Relaxed structures from a DFT study of CH3CHCHC(CH3)O adsorbed on Co/Si-terminated CoSi2(110)

They can include metastable forms and reference structures, such as a clean host or a free molecule. Learned potentials proposed many of the starting structures, and made any amorphous part.

A slab (C5Co30H8OSi60), relaxed in rev-vdW-DF2 with the first 54 atoms held:
104
Lattice="11.3475 0 0 -3.7825 10.6985 0 0 0 25" pbc="T T F"
Co 0 0 6
Si 6.935 0.446 6
Si 9.456 1.337 6
Co 5.043 1.783 6
Si 0.63 2.229 6
Si 3.152 3.12 6
Co -1.261 3.566 6
Si 5.674 4.012 6
Si 8.195 4.904 6
Co 3.783 5.349 6
Si -0.63 5.795 6
Si 1.891 6.687 6
Co -2.522 7.132 6
Si 4.413 7.578 6
Si 6.935 8.47 6
Co 2.522 8.915 6
Si -1.891 9.361 6
Si 0.63 10.253 6
Si 1.261 0.446 7.891
Co 8.195 0.892 7.891
Si 3.783 1.337 7.891
Si 6.304 2.229 7.891
Co 1.891 2.675 7.891
Si 8.826 3.12 7.891
Si 0 4.012 7.891
Co 6.935 4.458 7.891
Si 2.522 4.904 7.891
Si 5.043 5.795 7.891
Co 0.63 6.241 7.891
Si 7.565 6.687 7.891
Si -1.261 7.578 7.891
Co 5.674 8.024 7.891
Si 1.261 8.47 7.891
Si 3.782 9.361 7.891
Co -0.63 9.807 7.891
Si 6.304 10.253 7.891
Co 0 0 9.783
Si 6.935 0.446 9.783
Si 9.456 1.337 9.783
Co 5.043 1.783 9.783
Si 0.63 2.229 9.783
Si 3.152 3.12 9.783
Co -1.261 3.566 9.783
Si 5.674 4.012 9.783
Si 8.195 4.904 9.783
Co 3.783 5.349 9.783
Si -0.63 5.795 9.783
Si 1.891 6.687 9.783
Co -2.522 7.132 9.783
Si 4.413 7.578 9.783
Si 6.935 8.47 9.783
Co 2.522 8.915 9.783
Si -1.891 9.361 9.783
Si 0.63 10.253 9.783
Si 1.296 0.453 11.624
Co 1.887 2.677 11.629
Co 6.929 4.468 11.594
Co 0.638 6.25 11.619
Co -0.649 9.761 11.636
Co 8.197 0.919 11.654
Si 3.782 1.31 11.681
Si 6.28 2.231 11.705
Si 8.837 3.147 11.687
Si -0.015 4.029 11.691
Si 2.508 4.907 11.665
Si 5.034 5.787 11.711
Si 1.268 8.459 11.681
Si 3.792 9.373 11.693
Si 6.303 10.282 11.68
Si 7.6 6.679 11.77
Si -1.297 7.527 11.771
Co 5.692 8.026 11.751
Co 0.11 0.092 13.468
Si 6.918 0.418 13.503
Si 9.536 1.4 13.492
Si 5.699 3.98 13.539
Si 8.076 4.806 13.518
Co 3.726 5.232 13.509
Si 7.063 8.59 13.475
Co 2.484 8.907 13.521
Co 5.01 1.749 13.565
Si 0.605 2.327 13.557
Si 3.104 3.036 13.551
Co -1.282 3.681 13.581
Si -0.466 5.85 13.583
Si 1.901 6.654 13.616
Si 4.361 7.507 13.566
Si -1.856 9.317 13.57
Si 0.583 10.234 13.56
Co 8.873 6.985 13.799
O 5.137 7.449 15.068
C 6.435 8.05 15.229
C 7.481 6.988 15.513
H 7.062 5.991 15.694
C -2.557 7.257 15.934
H 5.569 9.866 16.009
H -2.287 8.301 16.121
C 6.332 9.129 16.298
H 7.287 9.657 16.43
H 9.331 5.221 16.459
H -0.682 6.394 16.613
C -1.766 6.256 16.736
H 6.042 8.672 17.259
H -1.997 6.386 17.809

A slab (C5Co30H8OSi60), relaxed in rev-vdW-DF2 with the first 54 atoms held:
104
Lattice="11.3475 0 0 -3.7825 10.6985 0 0 0 25" pbc="T T F"
Co 0 0 6
Si 6.935 0.446 6
Si 9.456 1.337 6
Co 5.043 1.783 6
Si 0.63 2.229 6
Si 3.152 3.12 6
Co -1.261 3.566 6
Si 5.674 4.012 6
Si 8.195 4.904 6
Co 3.783 5.349 6
Si -0.63 5.795 6
Si 1.891 6.687 6
Co -2.522 7.132 6
Si 4.413 7.578 6
Si 6.935 8.47 6
Co 2.522 8.915 6
Si -1.891 9.361 6
Si 0.63 10.253 6
Si 1.261 0.446 7.891
Co 8.195 0.892 7.891
Si 3.783 1.337 7.891
Si 6.304 2.229 7.891
Co 1.891 2.675 7.891
Si 8.826 3.12 7.891
Si 0 4.012 7.891
Co 6.935 4.458 7.891
Si 2.522 4.904 7.891
Si 5.043 5.795 7.891
Co 0.63 6.241 7.891
Si 7.565 6.687 7.891
Si -1.261 7.578 7.891
Co 5.674 8.024 7.891
Si 1.261 8.47 7.891
Si 3.782 9.361 7.891
Co -0.63 9.807 7.891
Si 6.304 10.253 7.891
Co 0 0 9.783
Si 6.935 0.446 9.783
Si 9.456 1.337 9.783
Co 5.043 1.783 9.783
Si 0.63 2.229 9.783
Si 3.152 3.12 9.783
Co -1.261 3.566 9.783
Si 5.674 4.012 9.783
Si 8.195 4.904 9.783
Co 3.783 5.349 9.783
Si -0.63 5.795 9.783
Si 1.891 6.687 9.783
Co -2.522 7.132 9.783
Si 4.413 7.578 9.783
Si 6.935 8.47 9.783
Co 2.522 8.915 9.783
Si -1.891 9.361 9.783
Si 0.63 10.253 9.783
Co 8.166 0.875 11.597
Co 1.928 2.679 11.592
Co 0.626 6.229 11.604
Co -0.653 9.807 11.62
Si 1.273 0.477 11.661
Si 3.798 1.322 11.688
Si 6.303 2.225 11.686
Si 8.843 3.063 11.681
Si 0.045 3.989 11.651
Si 2.525 4.912 11.677
Si 5.065 5.8 11.672
Si -1.248 7.582 11.684
Co 5.725 8.04 11.742
Si 1.231 8.463 11.688
Si 3.758 9.365 11.685
Si 6.287 10.294 11.688
Co 6.995 4.482 11.79
Si 7.643 6.722 11.82
Si 4.241 7.545 13.374
Co -0.033 0.256 13.514
Si 6.946 0.433 13.545
Co 5.047 1.742 13.545
Co -1.117 3.339 13.5
Si 5.547 3.968 13.453
Co 3.745 5.352 13.532
Si -0.535 5.647 13.518
Si 9.243 1.254 13.63
Si 3.158 3.1 13.566
Si 8.405 4.846 13.554
Si 1.8 6.668 13.586
Si 7.039 8.634 13.561
Co 2.446 8.918 13.552
Si -1.926 9.524 13.572
Si 0.514 10.22 13.579
Si 0.931 2.322 13.67
Co -2.3 7.167 13.672
O 7.855 5.089 15.169
H 6.145 6.99 15.198
C 6.768 7.894 15.33
C 8.652 6.152 15.624
C 8.17 7.462 15.629
H -1.018 4.877 16.147
H 5.15 9.133 16.095
H -2.564 8.176 16.191
C 6.168 8.824 16.381
H 6.773 9.738 16.492
C -1.594 5.722 16.552
H -0.909 6.551 16.777
H 6.115 8.323 17.362
H 9.285 5.381 17.492

A slab (C5Co30H8OSi60), relaxed in rev-vdW-DF2 with the first 54 atoms held:
104
Lattice="11.3475 0 0 -3.7825 10.6985 0 0 0 25" pbc="T T F"
Co 0 0 6
Si 6.935 0.446 6
Si 9.456 1.337 6
Co 5.043 1.783 6
Si 0.63 2.229 6
Si 3.152 3.12 6
Co -1.261 3.566 6
Si 5.674 4.012 6
Si 8.195 4.904 6
Co 3.783 5.349 6
Si -0.63 5.795 6
Si 1.891 6.687 6
Co -2.522 7.132 6
Si 4.413 7.578 6
Si 6.935 8.47 6
Co 2.522 8.915 6
Si -1.891 9.361 6
Si 0.63 10.253 6
Si 1.261 0.446 7.891
Co 8.195 0.892 7.891
Si 3.783 1.337 7.891
Si 6.304 2.229 7.891
Co 1.891 2.675 7.891
Si 8.826 3.12 7.891
Si 0 4.012 7.891
Co 6.935 4.458 7.891
Si 2.522 4.904 7.891
Si 5.043 5.795 7.891
Co 0.63 6.241 7.891
Si 7.565 6.687 7.891
Si -1.261 7.578 7.891
Co 5.674 8.024 7.891
Si 1.261 8.47 7.891
Si 3.782 9.361 7.891
Co -0.63 9.807 7.891
Si 6.304 10.253 7.891
Co 0 0 9.783
Si 6.935 0.446 9.783
Si 9.456 1.337 9.783
Co 5.043 1.783 9.783
Si 0.63 2.229 9.783
Si 3.152 3.12 9.783
Co -1.261 3.566 9.783
Si 5.674 4.012 9.783
Si 8.195 4.904 9.783
Co 3.783 5.349 9.783
Si -0.63 5.795 9.783
Si 1.891 6.687 9.783
Co -2.522 7.132 9.783
Si 4.413 7.578 9.783
Si 6.935 8.47 9.783
Co 2.522 8.915 9.783
Si -1.891 9.361 9.783
Si 0.63 10.253 9.783
Co 1.869 2.668 11.594
Co 6.95 4.469 11.581
Co 0.646 6.227 11.62
Co 5.681 7.994 11.637
Si 1.244 8.443 11.643
Si 3.813 9.335 11.649
Si 1.239 0.464 11.686
Si 6.263 2.272 11.749
Si 8.825 3.147 11.689
Si -0.007 4.009 11.694
Si 2.536 4.885 11.69
Si 5.037 5.766 11.688
Si 7.591 6.685 11.698
Si -1.243 7.561 11.672
Co -0.601 9.841 11.747
Si 6.284 10.229 11.668
Co 8.148 0.895 11.769
Si 3.792 1.395 11.766
Si 9.563 1.416 13.448
Co 2.527 8.851 13.426
Si -2.019 9.301 13.395
Si 6.796 0.422 13.532
Si -0.552 5.849 13.546
Si 4.383 7.484 13.526
Co 7.524 10.683 13.537
Si 0.639 2.244 13.579
Si 2.918 3.09 13.59
Co -1.255 3.618 13.553
Si 5.853 4.149 13.564
Si 8.162 4.89 13.556
Co 3.822 5.206 13.576
Si 1.941 6.608 13.556
Co -2.496 7.108 13.558
Si 6.903 8.443 13.55
Si 0.671 10.312 13.617
Co 4.958 2.059 13.709
O 7.087 0.835 15.181
C 6.086 1.726 15.585
C 0.52 10.552 15.556
C 4.749 1.293 15.668
H 2.182 0.236 15.904
H 7.486 3.324 16.003
H 1.307 9.889 15.962
H 4.075 1.96 16.215
H -1.105 9.248 16.199
C -0.789 10.298 16.291
C 6.62 2.824 16.456
H 5.848 3.57 16.685
H 6.956 2.362 17.402
H -0.669 10.523 17.365

A slab (C5Co30H8OSi60), relaxed in rev-vdW-DF2 with the first 54 atoms held:
104
Lattice="11.3475 0 0 -3.7825 10.6985 0 0 0 25" pbc="T T F"
Co 0 0 6
Si 6.935 0.446 6
Si 9.456 1.337 6
Co 5.043 1.783 6
Si 0.63 2.229 6
Si 3.152 3.12 6
Co -1.261 3.566 6
Si 5.674 4.012 6
Si 8.195 4.904 6
Co 3.783 5.349 6
Si -0.63 5.795 6
Si 1.891 6.687 6
Co -2.522 7.132 6
Si 4.413 7.578 6
Si 6.935 8.47 6
Co 2.522 8.915 6
Si -1.891 9.361 6
Si 0.63 10.253 6
Si 1.261 0.446 7.891
Co 8.195 0.892 7.891
Si 3.783 1.337 7.891
Si 6.304 2.229 7.891
Co 1.891 2.675 7.891
Si 8.826 3.12 7.891
Si 0 4.012 7.891
Co 6.935 4.458 7.891
Si 2.522 4.904 7.891
Si 5.043 5.795 7.891
Co 0.63 6.241 7.891
Si 7.565 6.687 7.891
Si -1.261 7.578 7.891
Co 5.674 8.024 7.891
Si 1.261 8.47 7.891
Si 3.782 9.361 7.891
Co -0.63 9.807 7.891
Si 6.304 10.253 7.891
Co 0 0 9.783
Si 6.935 0.446 9.783
Si 9.456 1.337 9.783
Co 5.043 1.783 9.783
Si 0.63 2.229 9.783
Si 3.152 3.12 9.783
Co -1.261 3.566 9.783
Si 5.674 4.012 9.783
Si 8.195 4.904 9.783
Co 3.783 5.349 9.783
Si -0.63 5.795 9.783
Si 1.891 6.687 9.783
Co -2.522 7.132 9.783
Si 4.413 7.578 9.783
Si 6.935 8.47 9.783
Co 2.522 8.915 9.783
Si -1.891 9.361 9.783
Si 0.63 10.253 9.783
Co 8.184 0.908 11.625
Co 1.875 2.662 11.59
Co 6.965 4.465 11.584
Si 1.223 8.48 11.643
Si 3.786 9.4 11.647
Co -0.639 9.834 11.632
Si 1.233 0.447 11.703
Si 3.783 1.364 11.686
Si 6.291 2.245 11.686
Si 8.839 3.124 11.696
Si 0 3.979 11.689
Si 5.048 5.741 11.741
Co 0.675 6.226 11.739
Si 7.58 6.678 11.692
Si -1.247 7.599 11.668
Si 6.289 10.264 11.68
Si 2.575 4.861 11.768
Co 5.633 7.999 11.774
Si -0.736 5.728 13.422
Si 7.057 8.523 13.439
Co 2.488 8.968 13.424
Si 6.866 0.504 13.541
Si 9.387 1.29 13.541
Co -2.486 7.145 13.545
Si 4.288 7.494 13.538
Si -1.857 9.386 13.543
Si 0.638 10.353 13.533
Co 11.323 0.025 13.567
Co 4.995 1.923 13.571
Si 0.662 2.251 13.575
Si 2.961 2.982 13.594
Co 10.081 3.522 13.558
Si 5.916 4.023 13.563
Si 8.189 4.886 13.575
Si 1.974 6.67 13.587
Co 3.913 5.062 13.698
O 4.707 7.376 15.201
C 1.908 6.159 15.463
H 1.127 5.386 15.562
C 4.513 6.051 15.607
C 3.237 5.463 15.659
H 6.616 5.757 16.017
H 3.205 4.526 16.224
H 0.63 7.741 16.243
H 2.37 8.114 16.331
C 1.625 7.31 16.433
C 5.637 5.569 16.477
H 5.542 4.5 16.71
H 5.594 6.142 17.42
H 1.654 6.952 17.476
